Relaxed surfaces of AlIn3P4 (I-42m)

Miller indices refer to the conventional cell with roughly a = 5.8 Å, c = 11.6 Å. A slab's termination, or an adsorbate's site, needn't be the most stable one. Unless it was free, the lattice is the bulk crystal's, which may come from another functional.

A (110) slab (3 Al, 9 In and 12 P atoms), relaxed in r2SCAN with the first 8 atoms held:
24
Lattice="7.0895 0 0 -2.3524 6.6879 0 0 0 24.6956" pbc="T T F"
In 0 0 11.268
P 0.121 2.561 11.268
Al 2.369 3.344 11.268
P 2.361 5.724 11.268
P 3.496 2.545 13.206
In 3.545 0 13.317
In -1.176 3.344 13.317
P -1.225 5.889 13.428
P -0.12 2.446 6.948
P 2.39 5.989 6.948
Al 6.774 0.223 7.624
In 2.064 3.56 7.571
In -1.15 3.314 9.138
P -1.199 5.871 9.114
In 1.23 6.673 9.138
P 3.527 2.523 9.359
P 0.016 2.366 15.37
In 2.391 3.328 15.42
P 2.51 5.888 15.37
Al -2.32 6.665 15.43
In 3.247 0.24 16.994
In 5.588 3.546 16.994
P -1.369 5.991 17.489
P 3.38 2.628 17.693

A (102) slab (5 Al, 15 In and 20 P atoms), relaxed in r2SCAN:
40
Lattice="5.7951 0 0 0 16.3772 0 0 0 22.7311" pbc="T T F"
P 1.394 4.123 6.959
P 1.436 8.335 7.073
P 1.503 12.155 7.076
P 1.252 16.351 7.176
In 2.6 2.034 7.679
In 2.61 6.202 7.657
In 2.613 14.312 7.697
Al 2.594 10.228 7.757
In 0.142 4.103 9.211
In 0.126 12.279 9.239
P 4.556 1.95 9.291
In 0.123 8.196 9.279
P 4.381 10.244 9.254
P 4.54 14.424 9.313
Al 0.123 16.369 9.256
P 4.403 6.138 9.426
P 1.443 0.011 11.266
In 3.003 2.049 11.329
P 1.613 4.197 11.335
Al 3.013 6.138 11.366
P 1.613 8.079 11.396
In 3.003 10.227 11.403
In 2.993 14.327 11.366
P 1.443 12.265 11.466
P 4.403 6.138 13.305
P 4.556 10.326 13.44
P 4.54 14.229 13.418
P 4.381 2.032 13.477
In 0.123 4.08 13.452
In 0.142 8.173 13.52
Al 0.123 12.284 13.475
In 0.126 16.374 13.492
Al 2.594 2.048 14.974
In 2.613 14.341 15.034
In 2.61 6.074 15.074
In 2.6 10.242 15.052
P 1.252 12.302 15.556
P 1.503 0.12 15.655
P 1.436 3.941 15.658
P 1.394 8.153 15.772

A (101) slab (6 Al, 18 In and 24 P atoms), relaxed in r2SCAN with the first 22 atoms held:
48
Lattice="5.7951 0 0 0 12.9407 0 0 0 29.8847" pbc="T T F"
In 0 2.578 11.605
In 2.898 9.048 11.605
P 4.268 0.658 12.352
P 1.37 7.128 12.352
In 2.898 5.164 12.9
In 0 11.634 12.9
P 1.527 3.129 13.589
P 4.425 9.599 13.589
Al 2.898 1.28 14.195
Al 0 7.75 14.195
P 4.425 5.901 14.802
P 1.527 12.372 14.802
In 0 3.866 15.491
In 2.898 10.337 15.491
P 4.268 1.902 16.039
P 1.37 8.372 16.039
In 2.898 6.453 16.786
In 0 12.923 16.786
P 1.37 4.533 17.533
P 4.268 11.004 17.533
In 2.898 2.569 18.082
In 0 9.039 18.082
In 0.328 0.249 7.003
P 2.092 10.47 7.483
P 1.455 5.785 8.173
In 2.6 8.054 8.212
P 3.878 11.698 8.252
Al 0.044 10.421 9.084
P 1.356 2.019 9.446
Al 2.491 4.068 9.375
P 4.595 8.48 9.675
In 2.872 0.079 10.267
In 0.061 6.387 10.252
P 4.267 4.485 10.841
P 1.369 11.038 10.931
P 4.382 6.992 18.677
P 1.536 0.524 18.812
Al 5.702 5.182 19.341
Al 2.969 11.635 19.456
P 1.727 9.689 19.934
P 4.286 3.359 20.125
In 5.491 1.106 20.486
In 3.006 7.556 20.737
P 0.887 6.188 21.326
In 5.529 9.936 21.448
P 4.166 12.11 21.47
In 1.807 3.479 21.727
P 5.141 7.52 22.332

A (211) slab (5 Al, 15 In and 20 P atoms), relaxed in r2SCAN with the first 15 atoms held:
40
Lattice="7.0895 0 0 -0.0161 10.8364 0 0 0 26.7577" pbc="T T F"
P 2.473 2.271 11.259
In 3.529 8.512 11.596
P 1.111 9.209 12.001
In 2.352 4.642 12.228
P 7.066 5.534 12.593
In 1.176 0.771 12.86
P 5.848 1.553 13.059
Al 7.073 7.737 13.493
P 4.826 8.462 13.788
In 5.897 3.867 14.125
P 3.48 4.564 14.53
In 4.705 10.833 14.757
P 2.345 0.889 15.122
In 3.529 6.963 15.389
P 1.111 7.744 15.588
P 2.132 4.055 7.325
In 4.197 2.715 7.72
P 0.96 10.791 7.803
In 3.437 0.03 8.06
P 7.069 6.933 8.503
Al 1.972 5.825 8.783
In 1.111 2.262 8.933
P 5.877 3.054 9.593
In 0.112 9.226 9.601
P 4.777 10.132 10.089
In 5.947 5.511 10.251
P 3.493 6.2 10.546
Al 4.719 1.511 10.99
Al 2.375 3.082 16.084
P 0.12 3.849 16.415
In 1.203 10.014 16.732
P 5.784 10.759 17.157
In 0.214 6.26 17.376
In 5.496 2.418 17.579
P 4.9 6.994 17.609
Al 4.308 9.159 18.085
P 3.213 3.036 18.346
In 3.202 5.526 18.707
P 2.198 9.26 19.031
P 1.472 7.186 19.479
